Relaxed point defects in Bi2SO6 (C2/c)

Each is one defect in a periodic cell, named by the atoms that it adds and removes. Nearby atoms may have rearranged, and its site needn't be the most stable one. Unless it was free, the lattice is the bulk crystal's, which may come from another functional.

One interstitial Bi atom (Bi21O60S10, charge +2, atomic moments summing to 0.9 μB), loosely relaxed in r2SCAN:
91
Lattice="-7.113 6.3447 -0.0124 -4.7533 -6.3447 -7.8554 -2.3596 -8.4596 7.843" pbc="T T T"
O -4.427 -5.635 -7.063
O -6.281 -4.262 -6.987
O -8.326 -2.212 -7.03
S -5.055 -4.681 -6.188
S -12.258 -2.333 -5.835
O -10.985 -1.633 -5.534
Bi -7.215 -3.01 -5.276
O -9.524 0.68 -5.098
O -8.97 -4.274 -4.979
O -5.596 -5.271 -4.946
O -12.614 -3.196 -4.689
Bi -8.085 -6.491 -4.634
Bi -8.901 -1.062 -3.956
Bi -10.811 -4.31 -3.302
Bi -3.73 -1.995 -3.204
O -6.411 1.048 -3.16
O -6.171 -7.393 -3.075
O -9.765 -6.474 -3.059
O -6.207 -3.148 -3.005
Bi -4.122 -5.839 -2.908
O -2.779 -4.107 -2.801
O -10.008 -2.333 -2.692
O -7.682 -9.086 -2.341
O -7.712 -4.864 -2.261
O -7.69 3.717 -2.192
S -13.467 -6.203 -1.998
O -7.762 -0.584 -2.043
S -6.497 -8.291 -1.945
S -6.53 0.266 -1.935
S -6.657 -3.937 -1.846
O -12.295 -7.068 -1.728
O -5.344 -0.56 -1.695
O -5.359 -9.158 -1.622
O -5.45 -4.673 -1.345
O -10.176 -8.649 -1.176
O -10.354 -4.349 -1.002
Bi -9.158 -10.595 -0.949
O -3.343 -6.325 -0.864
O -3.184 -2.096 -0.905
O -6.598 -11.722 -0.785
O -6.808 -7.451 -0.771
O -7.087 -3.054 -0.775
O -6.749 1.147 -0.776
Bi -9.251 -6.287 -0.724
Bi -2.151 0.022 -0.69
Bi -2.11 -4.076 -0.55
Bi -9.41 -2.075 -0.521
Bi -11.759 -8.514 0.504
Bi -4.915 2.027 0.536
Bi -4.963 -10.564 0.556
O -7.542 -5.283 0.697
Bi -4.927 -2.114 0.659
O -7.605 -9.604 0.781
Bi -4.994 -6.352 0.752
O -7.429 -1.022 0.765
O -7.294 3.157 0.826
O -10.95 -6.162 0.87
O -3.865 0.002 0.913
O -3.975 -8.334 1.023
O -3.811 -4.074 1.008
O -9.027 -7.864 1.639
O -8.959 -3.609 1.668
O -1.515 -1.43 1.74
O -8.844 0.68 1.675
S -7.819 -8.669 1.912
S -7.751 -4.436 1.894
S -7.673 -0.183 1.949
O -6.603 -11.987 2.018
O -6.62 -7.854 2.144
O -6.543 -3.639 2.137
O -6.454 0.596 2.244
O -4.369 -2.076 2.866
O -4.479 -10.451 2.962
O -4.333 -6.304 2.956
O -7.985 -5.321 3.049
O -8.047 -9.487 3.132
Bi -10.526 -6.084 3.137
O -7.978 -1.058 3.1
Bi -3.278 -4.298 3.2
Bi -10.435 -2.103 3.275
Bi -6.157 -6.335 4.524
Bi -6.093 -2.124 4.488
O -5.094 -4.368 4.726
O -8.511 -3.196 4.671
O -8.413 1.041 4.728
O -4.987 -8.553 4.899
O -2.823 -6.964 5.571
S -8.762 -4.05 5.85
O -7.635 -4.996 6.03
O -5.67 -6.584 6.724
O -8.832 -3.219 7.056

One interstitial S atom (Bi20O60S11, charge +6), loosely relaxed in r2SCAN:
91
Lattice="-7.113 6.3447 -0.0124 -4.7533 -6.3447 -7.8554 -2.3596 -8.4596 7.843" pbc="T T T"
O -5.095 -5.336 -7.046
O -8.62 -2.155 -6.889
O -6.364 -3.456 -6.227
S -5.59 -4.619 -5.893
O -11.211 -1.391 -5.629
O -4.24 -4.161 -5.11
O -6.194 -5.451 -4.869
O -9.001 -4.327 -4.869
Bi -8.356 -6.361 -4.693
O -12.628 -3.081 -4.697
O -8.949 -0.005 -4.706
Bi -7.992 -2.076 -4.522
O -6.733 -7.21 -3.391
Bi -10.83 -4.137 -3.428
Bi -10.699 -0.015 -3.216
O -6.265 -3.267 -3.101
O -6.179 1.005 -3.093
O -9.657 -6.422 -2.97
O -9.759 -2.163 -3.026
Bi -3.911 -1.995 -2.983
O -9.588 1.89 -2.822
O -7.719 -9.17 -2.359
O -7.634 3.655 -2.259
S -6.825 -8.038 -2.179
O -7.592 -0.717 -2.217
O -7.846 -4.719 -2.062
O -5.401 -8.499 -1.95
S -13.542 -6.138 -2.046
S -6.525 -4.05 -1.88
S -6.466 0.17 -1.894
O -12.346 -6.944 -1.754
O -5.421 -4.988 -1.645
O -5.233 -0.585 -1.572
O -10.527 -4.175 -1.092
O -10.405 -8.695 -1.032
O -7.195 -7.245 -1.003
O -6.758 -11.638 -0.867
O -3.23 -2.206 -0.892
O -10.199 -0.056 -0.949
Bi -9.23 -6.069 -0.756
O -6.788 1.045 -0.769
Bi -9.27 -10.61 -0.738
O -6.639 -3.125 -0.733
Bi -9.115 -2.011 -0.653
Bi -2.094 -0.045 -0.724
Bi -9.164 2.16 -0.614
Bi -5.141 -9.717 -0.07
Bi -4.851 2.125 0.55
Bi -12.035 -8.722 0.593
Bi -4.851 -6.178 0.638
O -7.619 -9.433 0.667
Bi -4.943 -2.207 0.715
O -7.442 -5.287 0.759
O -7.464 -1.06 0.807
O -7.202 3.128 0.843
O -3.788 -8.268 0.91
O -3.9 -4.187 0.975
O -3.749 0.102 1.059
O -11.598 -6.256 1.293
O -1.712 -1.585 1.554
O -8.94 -7.744 1.724
O -8.948 -3.703 1.738
O -8.801 0.737 1.681
S -5.526 -11.658 1.783
S -7.76 -8.617 1.906
S -7.602 4.053 1.926
S -7.7 -4.45 1.967
S -7.718 -0.21 1.995
O -6.503 -7.889 2.123
O -6.523 -3.584 2.206
O -6.459 0.447 2.379
O -4.886 -10.852 2.867
O -4.233 -6.317 2.939
O -4.339 -1.976 2.971
O -7.995 -9.533 3.056
O -7.846 -5.343 3.141
O -8.166 -1.091 3.11
Bi -3.234 -4.267 3.279
Bi -10.369 -1.974 3.27
Bi -10.248 -6.532 3.528
Bi -6.059 -6.311 4.539
Bi -6.14 -2.195 4.636
O -8.435 -3.182 4.733
O -8.514 1.119 4.664
O -5.062 -4.331 4.782
O -5.012 -8.665 4.875
O -2.857 -6.984 5.477
S -8.762 -4.055 5.875
O -7.611 -4.938 6.172
O -5.552 -6.533 6.85
O -9.004 -3.194 7.068

One interstitial S atom (Bi20O60S11, charge +4), loosely relaxed in r2SCAN:
91
Lattice="-7.113 6.3447 -0.0124 -4.7533 -6.3447 -7.8554 -2.3596 -8.4596 7.843" pbc="T T T"
O -4.885 -5.266 -7.005
O -8.75 -2.155 -6.973
O -6.565 -3.746 -6.206
S -5.267 -4.387 -5.888
O -11.144 -1.431 -5.627
O -9.162 -4.288 -4.938
O -9.222 0.376 -4.931
Bi -8.075 -6.476 -4.689
O -5.446 -5.225 -4.673
O -12.424 -3.239 -4.692
Bi -8.185 -2.285 -4.562
Bi -10.831 -4.356 -3.4
Bi -3.724 -6.136 -3.336
O -5.888 -7.436 -3.165
O -6.53 -3.22 -3.188
Bi -3.843 -1.993 -3.16
O -6.452 1.144 -3.172
O -9.671 -6.689 -2.964
O -9.778 -2.382 -2.965
O -2.736 -4.136 -2.893
O -7.529 -8.919 -2.298
O -7.796 -0.627 -2.303
O -7.688 -5.1 -2.221
O -7.727 3.682 -2.183
S -6.138 -8.367 -2.075
S -6.642 -4.088 -1.983
S -6.641 0.261 -1.999
S -6.51 -12.443 -1.905
O -5.16 -9.414 -1.908
O -5.322 -4.697 -1.717
O -5.412 -0.495 -1.741
O -12.417 -6.898 -1.638
O -10.334 -8.72 -1.057
Bi -8.689 -7.258 -1.089
O -10.23 0.086 -0.971
O -3.229 -2.089 -0.948
O -6.811 -11.533 -0.79
O -6.196 -7.634 -0.779
O -7.009 -3.235 -0.834
Bi -9.167 -1.844 -0.799
O -6.95 1.087 -0.824
O -10.303 -4.123 -0.744
Bi -9.392 -10.812 -0.629
Bi -2.146 -4.079 -0.587
Bi -2.134 0.009 -0.627
S -9.844 -5.1 0.246
Bi -12.091 -8.622 0.637
Bi -4.715 -6.249 0.647
Bi -4.952 -2.123 0.645
Bi -4.989 1.978 0.641
O -7.929 -9.343 0.697
O -7.166 -5.52 0.8
O -7.445 -1.029 0.763
O -7.273 3.172 0.802
Bi -5.413 -9.94 1.013
O -11.032 -5.577 0.995
O -3.843 -4.074 1.012
O -3.882 -0.026 0.972
O -3.844 -8.296 1.084
O -9.006 -4.064 1.383
O -8.912 0.635 1.696
O -9.012 -7.521 1.761
O -1.686 -1.619 1.792
S -7.572 -4.649 1.878
S -8.019 -8.574 1.982
S -7.739 -0.219 1.965
S -7.539 4.003 1.989
O -6.713 -3.511 2.089
O -6.576 -11.849 2.237
O -6.632 -8.066 2.217
O -6.53 0.572 2.296
O -4.464 -2.056 2.882
O -4.607 -10.239 3.048
O -4.391 -6.254 3.046
O -8.349 -9.473 3.079
O -7.885 -5.334 3.113
O -8.026 -1.124 3.093
Bi -3.326 -4.274 3.314
Bi -3.376 -8.313 3.44
Bi -10.551 -6.22 3.462
Bi -6.187 -2.2 4.492
Bi -6.123 -6.352 4.633
O -1.528 -5.31 4.708
O -8.581 -3.193 4.713
O -5.082 -4.345 4.831
O -5.07 -8.51 5.008
O -2.956 -6.955 5.697
S -8.831 -4.035 5.893
O -7.682 -4.919 6.143
O -5.644 -6.526 6.891
O -9.027 -3.162 7.081

One interstitial S atom (Bi20O60S11, charge +3, atomic moments summing to 0.8 μB), loosely relaxed in r2SCAN:
91
Lattice="-7.113 6.3447 -0.0124 -4.7533 -6.3447 -7.8554 -2.3596 -8.4596 7.843" pbc="T T T"
O -4.868 -5.258 -6.997
O -8.722 -2.152 -6.972
O -6.599 -3.813 -6.18
S -5.274 -4.398 -5.873
O -11.135 -1.465 -5.621
O -9.174 -4.261 -4.929
O -9.184 0.286 -4.905
Bi -8.048 -6.435 -4.72
O -5.394 -5.244 -4.658
O -12.452 -3.24 -4.688
Bi -8.185 -2.271 -4.534
Bi -10.816 -4.356 -3.379
Bi -10.8 0.156 -3.316
O -5.921 -7.415 -3.152
O -6.476 -3.21 -3.205
Bi -3.809 -1.999 -3.178
O -6.481 1.13 -3.174
O -9.677 -6.632 -3.01
O -2.7 -4.185 -2.917
O -9.769 -2.413 -2.92
O -7.535 -8.946 -2.305
O -7.715 -5.005 -2.199
O -7.813 -0.634 -2.248
O -7.703 3.683 -2.242
S -6.174 -8.359 -2.07
S -6.622 -4.039 -1.977
S -6.642 0.236 -1.997
S -6.528 -12.449 -1.923
O -5.157 -9.373 -1.891
O -5.403 -0.521 -1.788
O -12.442 -6.911 -1.681
O -5.329 -4.706 -1.705
Bi -8.728 -7.154 -1.122
O -10.312 -8.69 -1.045
O -3.216 -2.119 -0.968
O -6.934 -3.14 -0.852
O -10.257 0.036 -0.916
O -6.811 -11.538 -0.796
O -6.249 -7.626 -0.772
O -6.89 1.074 -0.813
Bi -9.396 -10.79 -0.657
O -10.475 -4.301 -0.651
Bi -9.234 -1.934 -0.659
Bi -2.134 0.03 -0.685
Bi -2.137 -4.11 -0.602
S -10.13 -5.391 0.327
Bi -12.085 -8.623 0.636
Bi -4.826 -6.198 0.649
Bi -4.962 1.993 0.621
O -7.889 -9.392 0.727
Bi -4.934 -2.141 0.664
O -7.325 -5.297 0.794
O -7.462 -1.034 0.768
O -7.295 3.157 0.805
Bi -5.454 -9.998 0.929
O -11.414 -5.967 0.887
O -3.904 -8.267 1.028
O -3.805 -4.08 0.97
O -3.865 -0.002 0.956
O -9.017 -7.566 1.738
O -8.755 -3.552 1.705
O -8.889 0.643 1.719
O -1.675 -1.598 1.785
S -7.596 -4.432 1.949
S -7.996 -8.584 1.986
S -7.71 -0.205 1.969
S -7.547 3.995 1.99
O -6.635 -11.806 2.243
O -6.627 -8.035 2.204
O -6.382 -3.614 2.239
O -6.493 0.584 2.254
O -4.395 -2.016 2.886
O -4.566 -10.284 2.95
O -4.388 -6.253 2.999
O -8.313 -9.463 3.105
O -7.861 -5.271 3.141
O -7.961 -1.088 3.122
Bi -3.339 -8.397 3.321
Bi -3.313 -4.3 3.298
Bi -10.517 -6.257 3.43
Bi -6.15 -2.216 4.432
Bi -6.128 -6.323 4.544
O -1.556 -5.293 4.702
O -8.561 -3.14 4.724
O -5.059 -4.358 4.841
O -5.037 -8.553 4.951
O -2.981 -6.941 5.684
S -8.822 -4.02 5.874
O -7.666 -4.897 6.123
O -5.644 -6.52 6.855
O -9.048 -3.181 7.08

O in place of one Bi atom (Bi19O61S10, charge +1), loosely relaxed in r2SCAN:
90
Lattice="-7.113 6.3447 -0.0124 -4.7533 -6.3447 -7.8554 -2.3596 -8.4596 7.843" pbc="T T T"
O -5.255 -5.217 -7.117
O -8.719 -1.593 -6.653
O -6.622 -3.566 -6.058
S -5.399 -4.404 -5.904
O -11.367 -1.692 -5.52
O -9.156 0.033 -5.151
O -9.127 -4.164 -4.856
O -5.602 -5.299 -4.733
Bi -8.163 -6.365 -4.622
Bi -7.999 -2.335 -4.374
Bi -10.892 -4.244 -3.294
Bi -3.719 -2.049 -3.261
Bi -3.875 -6.339 -3.233
O -6.173 -7.386 -3.118
O -9.884 -6.333 -3.09
O -6.173 -3.163 -3.097
O -6.128 1.089 -3.12
O -9.821 1.904 -3.099
O -9.778 -2.242 -2.945
O -7.688 3.493 -2.395
O -7.659 -9.074 -2.296
O -7.683 -4.821 -2.27
O -7.667 -0.545 -2.263
S -6.592 -12.442 -2.02
S -6.478 -8.251 -1.953
S -6.467 -4.073 -1.953
S -6.432 0.204 -1.985
O -12.441 -6.783 -1.763
O -5.288 -4.941 -1.746
O -5.277 -0.672 -1.711
O -5.306 -9.076 -1.644
O -10.105 -8.427 -1.165
O -10.373 -4.27 -1.041
O -3.194 -2.279 -1.027
O -10.479 -0.217 -1.049
O -6.919 -11.548 -0.884
Bi -9.208 -10.341 -0.808
O -6.796 -7.391 -0.798
O -6.667 -3.249 -0.754
O -6.649 1.049 -0.774
Bi -2.185 -4.229 -0.679
Bi -9.353 -2.149 -0.673
Bi -9.333 -6.358 -0.58
Bi -2.109 0.059 -0.619
Bi -12.02 -4.24 0.629
Bi -4.907 -2.165 0.647
Bi -5.007 2.01 0.612
Bi -4.952 -6.424 0.699
O -7.577 3.108 0.744
O -7.423 -9.524 0.755
O -7.444 -5.35 0.804
O -7.302 -1.11 0.771
O -3.916 -8.434 0.94
O -3.858 -4.172 0.878
O -3.97 0.117 0.985
O -10.742 -5.954 1.069
O -11.563 -8.807 1.388
O -8.914 0.504 1.523
O -8.855 -7.821 1.638
O -8.816 -3.542 1.62
O -1.841 -1.46 1.604
S -7.688 -8.665 1.935
S -7.714 -4.452 1.947
S -0.719 -2.373 1.944
S -7.671 -0.211 1.878
O -6.556 -12.054 2.171
O -6.475 -7.873 2.224
O -6.548 0.716 2.152
O -6.469 -3.751 2.303
O -4.389 -6.297 2.955
O -11.429 -4.17 2.996
O -4.462 -2 2.961
O -7.965 -9.523 3.104
O -8.122 -5.3 3.111
O -1.151 -3.251 3.06
O -7.917 -1.013 3.095
Bi -3.383 -4.259 3.231
Bi -3.33 -8.415 3.3
Bi -10.415 -6.179 3.253
Bi -6.093 -6.319 4.636
O -1.684 -5.263 4.619
Bi -6.148 -1.977 4.608
O -8.673 -3.135 4.687
O -5.051 -8.517 4.838
O -4.969 -4.37 4.94
O -2.98 -7.019 5.611
S -8.952 -4.018 5.848
O -7.722 -4.756 6.191
O -5.681 -6.465 6.88
O -9.412 -3.221 6.974

O in place of one Bi atom (Bi19O61S10, charge -1), loosely relaxed in r2SCAN:
90
Lattice="-7.113 6.3447 -0.0124 -4.7533 -6.3447 -7.8554 -2.3596 -8.4596 7.843" pbc="T T T"
O -5.264 -5.215 -7.138
O -8.51 -1.699 -6.605
O -9.186 -0.433 -6.412
O -6.628 -3.58 -6.057
S -5.401 -4.413 -5.921
O -11.394 -1.68 -5.504
O -9.04 -0.077 -4.997
O -9.18 -4.148 -4.865
O -5.576 -5.309 -4.754
Bi -8.17 -6.35 -4.627
Bi -8.008 -2.287 -4.416
Bi -3.831 -6.379 -3.307
Bi -10.904 -4.216 -3.293
Bi -3.695 -2.096 -3.284
O -6.263 -7.386 -3.151
O -9.881 -6.335 -3.062
O -6.055 -3.178 -3.081
O -6.123 1.084 -3.105
O -9.86 1.937 -3.096
O -9.81 -2.234 -2.942
O -7.68 -9.111 -2.289
O -7.682 -4.739 -2.286
O -7.7 3.494 -2.344
O -7.663 -0.536 -2.241
S -6.585 -12.448 -2.015
S -6.518 -8.254 -1.983
S -6.423 0.211 -1.962
S -6.428 -4.056 -1.949
O -12.445 -6.824 -1.807
O -5.315 -9.049 -1.697
O -5.316 -4.989 -1.696
O -5.278 -0.674 -1.688
O -10.127 -8.437 -1.161
O -10.384 -4.28 -1.041
O -3.212 -2.299 -1.035
O -10.405 -0.185 -1.037
O -6.859 -11.564 -0.867
O -6.82 -7.408 -0.814
O -6.635 -3.212 -0.757
O -6.648 1.062 -0.762
Bi -9.275 -10.355 -0.734
Bi -9.341 -2.133 -0.691
Bi -9.301 2.096 -0.733
Bi -9.352 -6.366 -0.586
Bi -2.148 0.065 -0.642
Bi -4.92 -6.411 0.648
Bi -12.034 -4.229 0.633
Bi -4.902 -2.168 0.642
Bi -5.003 2.066 0.645
O -7.516 -9.524 0.742
O -7.585 3.125 0.75
O -7.406 -5.329 0.783
O -7.317 -1.101 0.769
O -3.869 -8.418 0.922
O -3.868 -4.18 0.866
O -10.81 -5.978 1.024
O -3.978 0.15 0.982
O -8.92 0.511 1.535
O -8.803 -3.569 1.64
O -1.869 -1.465 1.626
O -8.831 -7.748 1.659
S -7.709 -8.659 1.928
S -7.658 -4.441 1.936
S -7.685 -0.212 1.888
S -0.737 -2.37 1.952
O -6.565 -12.049 2.148
O -6.453 -7.934 2.196
O -6.43 -3.676 2.23
O -6.561 0.706 2.174
O -4.409 -6.283 2.944
O -11.447 -4.146 2.965
O -4.456 -1.979 2.977
O -8.004 -9.509 3.096
O -7.978 -5.279 3.118
O -1.154 -3.262 3.063
O -7.936 -1.03 3.089
Bi -10.411 -6.281 3.196
Bi -3.418 -4.241 3.249
Bi -3.348 -8.446 3.298
Bi -6.091 -6.304 4.629
O -1.695 -5.263 4.624
Bi -6.144 -2.003 4.61
O -8.706 -3.143 4.691
O -5.029 -8.538 4.856
O -5.045 -4.334 4.915
O -2.997 -6.997 5.628
S -8.977 -4.007 5.872
O -7.732 -4.724 6.218
O -5.682 -6.444 6.896
O -9.416 -3.183 6.987

O in place of one Bi atom (Bi19O61S10, charge -3), loosely relaxed in r2SCAN:
90
Lattice="-7.113 6.3447 -0.0124 -4.7533 -6.3447 -7.8554 -2.3596 -8.4596 7.843" pbc="T T T"
O -4.988 -5.329 -7.078
O -8.539 -2.45 -6.966
O -6.447 -3.704 -6.135
S -5.214 -4.484 -5.914
O -8.974 -0.499 -5.655
O -11.379 -1.626 -5.376
O -9.294 -4.206 -4.962
Bi -8.098 -2.268 -4.764
O -5.446 -5.332 -4.713
Bi -8.155 -6.312 -4.624
O -9.254 0.443 -4.593
Bi -10.901 -4.201 -3.303
O -6.307 -7.351 -3.164
Bi -3.838 -6.336 -3.241
Bi -3.74 -2.077 -3.245
O -6.306 1.068 -3.166
O -5.986 -3.185 -3.068
O -9.832 -6.362 -3.032
O -9.854 -2.228 -3.001
O -2.835 -4.213 -2.889
O -7.675 -9.127 -2.334
O -7.692 -4.68 -2.302
O -7.674 -0.741 -2.338
O -7.752 3.588 -2.286
S -6.502 -12.461 -2.002
S -6.554 -8.243 -2.012
S -6.594 0.202 -2.011
S -6.434 -4.014 -1.943
O -12.356 -6.847 -1.838
O -5.318 -8.995 -1.719
O -5.369 -4.981 -1.602
O -5.348 -0.499 -1.63
O -10.143 -8.496 -1.128
O -10.399 -4.295 -1.051
O -3.258 -2.147 -0.959
O -10.287 -0.094 -0.946
O -7.016 1.05 -0.881
O -6.734 -11.611 -0.824
O -6.866 -7.413 -0.832
O -6.667 -3.141 -0.771
Bi -9.279 -2.121 -0.763
Bi -9.388 -10.529 -0.663
Bi -2.205 -4.189 -0.691
Bi -9.372 -6.402 -0.593
Bi -2.101 0.044 -0.627
Bi -12.014 -4.193 0.615
Bi -4.96 2.095 0.578
O -7.607 -9.522 0.728
Bi -4.882 -6.391 0.654
Bi -4.92 -2.08 0.665
O -7.352 -5.297 0.773
O -7.476 -1.096 0.765
O -7.456 3.169 0.827
O -3.934 -4.117 0.93
O -10.936 -2.044 0.897
O -10.807 -5.949 1.023
O -3.851 0.123 0.98
O -8.83 -3.618 1.641
O -8.971 0.569 1.636
O -8.803 -7.668 1.67
O -1.817 -1.476 1.661
S -7.736 -8.651 1.913
S -7.633 -4.422 1.927
S -7.77 -0.235 1.929
S -7.79 3.993 2.009
O -6.427 -12.056 2.202
O -6.438 -7.989 2.165
O -6.453 -3.59 2.216
O -6.594 0.59 2.221
O -4.423 -6.295 2.944
O -4.393 -10.426 2.973
O -4.394 -1.97 2.982
O -8.058 -9.492 3.077
O -7.898 -5.275 3.107
O -1.121 -3.269 3.104
O -8.037 -1.095 3.099
Bi -10.417 -6.156 3.216
Bi -3.345 -8.44 3.293
Bi -3.43 -4.23 3.27
Bi -6.116 -6.365 4.602
Bi -6.112 -2.018 4.647
O -1.637 -5.25 4.657
O -8.663 -3.168 4.696
O -4.973 -8.535 4.904
O -5.127 -4.377 4.86
O -2.912 -7.002 5.644
S -8.938 -4.012 5.888
O -7.743 -4.843 6.151
O -5.6 -6.503 6.799
O -9.252 -3.176 7.026

O in place of one Bi atom (Bi19O61S10, charge -5), loosely relaxed in r2SCAN:
90
Lattice="-7.113 6.3447 -0.0124 -4.7533 -6.3447 -7.8554 -2.3596 -8.4596 7.843" pbc="T T T"
O -5.098 -5.293 -7.095
O -8.613 -2.241 -6.884
O -6.597 -3.789 -6.022
S -5.332 -4.526 -5.877
O -11.364 -1.788 -5.405
O -9.262 -4.143 -4.906
O -5.458 -5.448 -4.725
Bi -8.208 -2.122 -4.689
O -9.175 -0.095 -4.65
Bi -8.16 -6.299 -4.615
Bi -10.939 -4.26 -3.338
Bi -10.857 -0.087 -3.318
O -6.41 -7.369 -3.154
O -9.91 -6.365 -3.184
Bi -3.778 -2.179 -3.241
O -6.311 1.001 -3.192
O -6.169 -3.28 -3.118
O -2.91 -4.331 -2.942
O -9.814 -2.344 -2.91
O -7.723 -9.147 -2.259
O -7.741 3.545 -2.344
O -7.768 -4.769 -2.156
O -7.668 -0.729 -2.208
S -6.592 -12.484 -2.068
S -6.581 -8.266 -1.994
O -12.417 -6.833 -1.98
S -6.541 0.187 -1.99
S -6.499 -4.075 -1.924
O -5.334 -9.022 -1.793
O -5.301 -0.555 -1.66
O -5.393 -5.001 -1.626
O -10.275 -8.583 -1.208
O -10.504 -4.434 -1.162
O -10.274 -0.226 -0.97
O -6.807 -11.666 -0.878
O -3.18 -2.193 -0.941
O -6.848 1.087 -0.864
O -6.817 -7.452 -0.787
O -6.652 -3.146 -0.778
Bi -9.292 2.092 -0.756
Bi -9.447 -10.501 -0.681
Bi -9.298 -2.237 -0.684
Bi -2.132 0.019 -0.622
Bi -9.564 -6.335 -0.347
Bi -4.875 -6.453 0.607
Bi -4.937 2.185 0.634
Bi -11.965 -4.467 0.689
Bi -4.86 -2.135 0.659
O -7.402 -1.022 0.743
O -7.577 -9.564 0.754
O -11.487 -6.688 0.817
O -7.258 -5.294 0.827
O -3.844 -4.172 0.8
O -7.564 3.128 0.774
O -10.94 -2.091 0.926
O -3.905 0.118 0.979
O -9.901 -4.93 1.31
O -8.977 0.593 1.543
O -1.771 -1.397 1.619
O -8.939 -7.841 1.691
O -8.198 -3.267 1.84
S -7.756 -8.721 1.936
S -7.755 -0.161 1.884
S -7.36 -4.426 2.016
S -0.737 -2.388 1.977
O -6.548 -7.931 2.192
O -6.618 0.724 2.169
O -6.579 -12.063 2.257
O -5.981 -3.905 2.299
Bi -10.618 -6.466 2.905
O -4.409 -6.429 2.946
O -4.332 -1.968 2.943
O -4.57 -10.503 3.042
O -1.273 -3.259 3.041
O -8.037 -9.569 3.101
O -8.027 -0.966 3.082
O -7.76 -5.259 3.17
Bi -3.535 -4.294 3.234
Bi -10.498 -2.239 3.253
Bi -6.126 -6.426 4.605
O -1.794 -5.248 4.604
Bi -6.152 -1.998 4.61
O -8.644 -3.169 4.73
O -5.014 -8.599 4.893
O -5.091 -4.49 4.91
O -2.969 -7.07 5.599
S -8.966 -4.046 5.884
O -7.763 -4.851 6.198
O -5.639 -6.484 6.861
O -9.332 -3.218 7.024

O in place of one Bi atom (Bi19O61S10, charge -2, atomic moments summing to 0.9 μB), loosely relaxed in r2SCAN:
90
Lattice="-7.113 6.3447 -0.0124 -4.7533 -6.3447 -7.8554 -2.3596 -8.4596 7.843" pbc="T T T"
O -5.027 -5.3 -7.049
O -8.556 -2.442 -6.956
O -6.503 -3.724 -6.058
S -5.237 -4.476 -5.868
O -8.946 -0.355 -5.738
O -11.305 -1.629 -5.434
O -9.223 -4.237 -4.929
O -9.466 0.531 -4.899
Bi -8.094 -2.364 -4.766
O -5.809 -9.591 -4.738
O -5.43 -5.343 -4.676
Bi -8.139 -6.369 -4.622
Bi -10.883 -4.218 -3.28
Bi -3.88 -6.317 -3.151
Bi -3.759 -2.065 -3.229
O -6.237 1.087 -3.165
O -6.231 -7.348 -3.131
O -6.123 -3.18 -3.124
O -9.824 -6.39 -3.045
O -9.822 -2.26 -2.998
O -2.82 -4.27 -2.897
O -7.738 -0.629 -2.401
O -7.66 -9.096 -2.344
O -7.719 -4.763 -2.298
O -7.734 3.591 -2.301
S -6.49 -12.465 -1.993
S -6.524 -8.244 -1.989
S -6.495 -4.025 -1.975
S -6.586 0.212 -2.033
O -12.35 -6.863 -1.828
O -5.309 -9.023 -1.679
O -5.393 -0.587 -1.67
O -5.366 -4.929 -1.648
O -10.158 -8.507 -1.114
O -10.39 -4.298 -1.036
O -3.236 -2.15 -0.967
O -10.322 -0.101 -0.921
O -6.957 1.057 -0.881
O -6.712 -11.618 -0.812
O -6.844 -7.414 -0.813
O -6.734 -3.157 -0.806
Bi -9.28 -2.13 -0.75
Bi -9.374 -10.512 -0.677
Bi -2.204 -4.184 -0.663
Bi -9.355 -6.41 -0.575
Bi -2.11 0.028 -0.607
Bi -12.004 -4.187 0.607
Bi -4.963 2.082 0.553
O -7.565 -9.538 0.738
Bi -4.896 -6.383 0.685
Bi -4.918 -2.104 0.665
O -7.43 -5.304 0.756
O -7.452 -1.09 0.761
O -7.442 3.149 0.817
O -3.841 -8.381 0.942
O -3.908 -4.124 0.931
O -3.861 0.083 0.976
O -10.752 -5.909 1.068
O -8.836 -3.549 1.605
O -8.939 0.584 1.624
O -8.823 -7.718 1.665
O -1.765 -1.471 1.659
S -7.727 -8.665 1.92
S -7.691 -4.417 1.906
S -7.745 -0.227 1.926
S -7.737 3.993 1.999
O -6.468 -12.026 2.224
O -6.447 -7.969 2.18
O -6.47 -3.66 2.219
O -6.564 0.589 2.225
O -4.386 -6.3 2.947
O -4.367 -10.444 3.026
O -4.398 -2.003 2.952
O -8.039 -9.511 3.084
O -8.031 -5.262 3.081
O -8.032 -1.086 3.094
Bi -3.333 -8.415 3.313
Bi -10.421 -6.056 3.251
Bi -3.392 -4.221 3.278
Bi -6.114 -6.352 4.594
O -1.608 -5.25 4.67
O -8.639 -3.154 4.718
Bi -6.118 -2.03 4.659
O -5.017 -8.524 4.896
O -5.095 -4.374 4.862
O -2.908 -6.997 5.643
S -8.927 -4.004 5.899
O -7.734 -4.837 6.172
O -5.639 -6.519 6.792
O -9.265 -3.18 7.039
